Relaxed crystal structures

MgTi2CrPt4 (I4/mmm), relaxed in r2SCAN:
{"group": "I4/mmm", "cell": {"a": 5.703, "c": 7.466}, "sites": [["Cr", "2a", 0, 0, 0], ["Mg", "2b", 0, 0, 0.5], ["Ti", "4c", 0, 0.5, 0], ["Pt", "8f", 0.25, 0.25, 0.25]]}
